Relaxed structures: P42/nmc HfO2(100) on P63/mmc InSe(0001)

4 cells of HfO2(100) on 5 of InSe(0001), with [010] along [1-100]; the film is strained by −2.2% and −2.3% in the plane and +2.0% along its normal. The learned potential PET-MAD placed the film on the substrate, for up to three pairs of terminations. DFT then relaxed up to 6 Å on each side of the interface, with the rest of the substrate held and the rest of the film rigid, and the same atoms of each slab alone.

The interface (44 Hf, 30 In, 88 O and 30 Se atoms), relaxed in r2SCAN+rVV10:
192
Lattice="0 6.9726 0 -10.0641 -3.4863 0 0 0 57.6" pbc="T T F"
Se -10.058 -1.156 7.143
Se -6.032 -1.156 7.143
Se -8.045 2.33 7.143
Se -4.019 2.33 7.143
Se -2.006 5.816 7.143
In -8.045 -2.317 8.412
In -10.058 1.17 8.412
In -6.033 1.17 8.412
In -2.007 1.17 8.412
In -4.02 4.656 8.412
In -8.051 -2.324 11.21
In -6.038 1.162 11.21
In -2.013 1.162 11.21
In -4.026 4.648 11.21
In 0 4.648 11.21
Se -6.038 -1.162 12.478
Se -8.051 2.324 12.478
Se -4.026 2.324 12.478
Se 0 2.324 12.478
Se -2.013 5.811 12.478
Se -8.051 -2.324 15.607
Se -6.038 1.162 15.607
Se -2.013 1.162 15.607
Se -4.026 4.648 15.607
Se 0 4.648 15.607
In -6.038 -1.162 16.875
In -8.051 2.324 16.875
In -4.026 2.324 16.875
In 0 2.324 16.875
In -2.013 5.811 16.875
In -6.038 -1.162 19.666
In -8.051 2.324 19.666
In -4.026 2.324 19.666
In 0 2.324 19.666
In -2.013 5.811 19.666
Se -8.051 -2.324 20.933
Se -6.038 1.162 20.933
Se -2.013 1.162 20.933
Se -4.026 4.648 20.933
Se 0 4.648 20.933
Se -6.038 -1.162 24.062
Se -8.051 2.324 24.062
Se -4.026 2.324 24.062
Se 0 2.324 24.062
Se -2.013 5.811 24.062
In -8.047 -2.324 25.345
In -6.044 1.163 25.317
In -2.018 1.164 25.346
In -4.02 4.647 25.315
In 0.001 4.649 25.318
In -8.023 -2.415 28.15
In -6.082 1.144 28.094
In -10.061 1.189 28.097
In -3.981 4.616 28.089
In -2.044 1.08 28.151
Se -10.061 -1.172 29.294
Se -5.988 -1.18 29.323
Se -4.074 2.306 29.345
Se -8.058 2.28 29.434
Se -2.01 5.767 29.419
O -8.839 -2.916 32.047
O -3.805 0.545 32.042
O -8.839 0.577 32.049
O -6.246 0.603 31.982
O -1.212 0.571 31.987
O -6.246 4.033 31.983
O -3.805 4.091 32.041
O -1.211 4.064 31.99
Hf -5.092 -1.168 32.289
Hf -5.087 2.319 32.293
Hf -0.055 2.318 32.291
Hf -0.059 5.805 32.313
Hf -7.56 0.578 33.657
Hf -2.533 0.572 33.654
Hf -7.561 4.057 33.656
Hf -2.533 4.063 33.654
O -8.897 -1.17 33.902
O -6.393 -1.168 33.857
O -3.872 -1.169 33.908
O -8.9 2.318 33.907
O -6.385 2.317 33.89
O -3.865 2.318 33.892
O -1.361 2.317 33.873
O -1.357 5.804 33.883
O -8.205 0.575 35.701
O -3.174 0.578 35.7
O -8.205 4.059 35.702
O -3.174 4.056 35.7
Hf -9.733 -1.169 35.835
Hf -4.699 -1.169 35.84
O -5.71 0.571 35.814
O -0.677 0.574 35.818
Hf -9.734 2.317 35.842
Hf -4.704 2.317 35.834
O -5.71 4.063 35.814
O -0.677 4.06 35.817
O -8.665 -1.169 37.561
O -6.123 -1.169 37.564
O -3.633 -1.169 37.561
Hf -7.19 0.574 37.562
Hf -2.158 0.574 37.562
O -8.665 2.317 37.561
O -6.123 2.318 37.564
O -3.633 2.317 37.561
O -1.091 2.318 37.564
Hf -7.19 4.06 37.562
Hf -2.158 4.06 37.562
O -1.091 5.804 37.564
Hf -9.682 -1.173 39.379
Hf -4.65 -1.173 39.379
O -8.208 0.566 39.379
O -5.718 0.569 39.38
O -3.176 0.566 39.379
O -0.685 0.569 39.38
Hf -9.682 2.313 39.379
Hf -4.65 2.313 39.379
O -8.208 4.052 39.379
O -5.718 4.055 39.38
O -3.176 4.052 39.379
O -0.685 4.055 39.38
O -8.665 -1.169 41.196
O -6.123 -1.169 41.198
O -3.633 -1.169 41.196
Hf -7.19 0.574 41.196
Hf -2.158 0.574 41.196
O -8.665 2.317 41.196
O -6.123 2.318 41.198
O -3.633 2.317 41.196
O -1.091 2.318 41.198
Hf -7.19 4.06 41.196
Hf -2.158 4.06 41.196
O -1.091 5.804 41.198
Hf -9.682 -1.173 43.013
Hf -4.65 -1.173 43.013
O -8.208 0.566 43.014
O -5.718 0.569 43.015
O -3.176 0.566 43.014
O -0.685 0.569 43.015
Hf -9.682 2.313 43.013
Hf -4.65 2.313 43.013
O -8.208 4.052 43.014
O -5.718 4.055 43.015
O -3.176 4.052 43.014
O -0.685 4.055 43.015
O -8.665 -1.169 44.83
O -6.123 -1.169 44.833
O -3.633 -1.169 44.83
Hf -7.19 0.574 44.831
Hf -2.158 0.574 44.831
O -8.665 2.317 44.83
O -6.123 2.318 44.833
O -3.633 2.317 44.83
O -1.091 2.318 44.833
Hf -7.19 4.06 44.831
Hf -2.158 4.06 44.831
O -1.091 5.804 44.833
Hf -9.736 -1.168 46.541
Hf -4.703 -1.168 46.541
Hf -9.736 2.318 46.541
Hf -4.703 2.318 46.541
O -5.707 0.574 46.566
O -0.675 0.574 46.566
O -5.707 4.061 46.566
O -0.675 4.061 46.566
O -8.204 0.574 46.701
O -3.172 0.574 46.701
O -8.204 4.06 46.701
O -3.172 4.06 46.701
O -8.954 -1.169 48.496
O -6.448 -1.169 48.541
O -3.922 -1.169 48.496
O -8.954 2.317 48.496
O -6.448 2.317 48.541
O -3.922 2.317 48.496
O -1.416 2.317 48.541
O -1.416 5.803 48.541
Hf -7.619 0.573 48.773
Hf -2.587 0.573 48.773
Hf -7.619 4.06 48.773
Hf -2.587 4.06 48.773
Hf -5.147 -1.169 50.099
Hf -5.147 2.318 50.099
Hf -0.115 2.318 50.099
Hf -0.115 5.804 50.099
O -8.901 -2.912 50.365
O -8.901 0.574 50.365
O -6.294 0.574 50.446
O -3.869 0.574 50.365
O -1.262 0.574 50.446
O -6.294 4.06 50.446
O -3.869 4.06 50.365
O -1.262 4.06 50.446

The strained slab of P42/nmc HfO2(100) alone (44 Hf and 88 O atoms), relaxed in r2SCAN+rVV10:
132
Lattice="0 6.9726 0 -10.0641 -3.4863 0 0 0 32" pbc="T T F"
O -8.929 -2.92 6.836
O -8.93 0.566 6.836
O -6.327 0.566 6.769
O -3.898 0.566 6.837
O -1.295 0.566 6.769
O -6.327 4.052 6.769
O -3.898 4.052 6.836
O -1.294 4.052 6.769
Hf -5.175 -1.177 7.104
Hf -5.175 2.309 7.104
Hf -0.143 2.309 7.104
Hf -0.143 5.796 7.104
Hf -7.644 0.566 8.429
Hf -2.612 0.566 8.43
Hf -7.644 4.052 8.429
Hf -2.612 4.052 8.429
O -8.978 -1.177 8.699
O -6.471 -1.177 8.668
O -3.945 -1.177 8.699
O -8.978 2.309 8.699
O -6.471 2.309 8.668
O -3.945 2.309 8.699
O -1.439 2.309 8.668
O -1.439 5.795 8.668
O -8.242 0.566 10.498
O -3.21 0.566 10.498
O -8.242 4.052 10.498
O -3.21 4.052 10.498
Hf -9.769 -1.177 10.648
Hf -4.737 -1.177 10.648
O -5.744 0.566 10.628
O -0.712 0.566 10.628
Hf -9.769 2.309 10.648
Hf -4.737 2.309 10.648
O -5.744 4.052 10.628
O -0.712 4.052 10.628
O -8.698 -1.177 12.365
O -6.156 -1.177 12.367
O -3.666 -1.177 12.365
Hf -7.223 0.566 12.365
Hf -2.19 0.566 12.365
O -8.698 2.309 12.365
O -6.156 2.31 12.367
O -3.666 2.309 12.365
O -1.124 2.31 12.367
Hf -7.223 4.052 12.365
Hf -2.19 4.052 12.365
O -1.124 5.796 12.367
Hf -9.715 -1.181 14.182
Hf -4.683 -1.181 14.182
O -8.241 0.558 14.183
O -5.75 0.561 14.184
O -3.208 0.558 14.183
O -0.718 0.561 14.184
Hf -9.715 2.305 14.182
Hf -4.683 2.305 14.182
O -8.241 4.044 14.183
O -5.75 4.047 14.184
O -3.208 4.044 14.183
O -0.718 4.047 14.184
O -8.698 -1.177 15.999
O -6.156 -1.177 16.002
O -3.666 -1.177 15.999
Hf -7.223 0.566 16
Hf -2.19 0.566 16
O -8.698 2.309 15.999
O -6.156 2.31 16.002
O -3.666 2.309 15.999
O -1.124 2.31 16.002
Hf -7.223 4.052 16
Hf -2.19 4.052 16
O -1.124 5.796 16.002
Hf -9.715 -1.181 17.817
Hf -4.683 -1.181 17.817
O -8.241 0.558 17.817
O -5.75 0.561 17.819
O -3.208 0.558 17.817
O -0.718 0.561 17.819
Hf -9.715 2.305 17.817
Hf -4.683 2.305 17.817
O -8.241 4.044 17.817
O -5.75 4.047 17.819
O -3.208 4.044 17.817
O -0.718 4.047 17.819
O -8.698 -1.177 19.634
O -6.156 -1.177 19.637
O -3.666 -1.177 19.634
Hf -7.223 0.566 19.634
Hf -2.19 0.566 19.634
O -8.698 2.309 19.634
O -6.156 2.31 19.637
O -3.666 2.309 19.634
O -1.124 2.31 19.637
Hf -7.223 4.052 19.634
Hf -2.19 4.052 19.634
O -1.124 5.796 19.637
Hf -9.768 -1.176 21.345
Hf -4.736 -1.176 21.345
Hf -9.768 2.31 21.345
Hf -4.736 2.31 21.345
O -5.739 0.566 21.369
O -0.707 0.566 21.369
O -5.739 4.053 21.369
O -0.707 4.053 21.369
O -8.237 0.566 21.505
O -3.205 0.566 21.505
O -8.237 4.052 21.505
O -3.205 4.053 21.505
O -8.986 -1.177 23.299
O -6.481 -1.177 23.345
O -3.954 -1.177 23.299
O -8.986 2.309 23.299
O -6.481 2.309 23.345
O -3.954 2.309 23.299
O -1.449 2.309 23.345
O -1.449 5.795 23.345
Hf -7.651 0.565 23.577
Hf -2.619 0.565 23.577
Hf -7.651 4.052 23.577
Hf -2.619 4.052 23.577
Hf -5.179 -1.177 24.903
Hf -5.179 2.31 24.903
Hf -0.147 2.31 24.903
Hf -0.147 5.796 24.903
O -8.934 -2.92 25.168
O -8.934 0.566 25.168
O -6.327 0.566 25.25
O -3.901 0.566 25.168
O -1.294 0.566 25.25
O -6.327 4.052 25.25
O -3.901 4.052 25.168
O -1.294 4.052 25.25
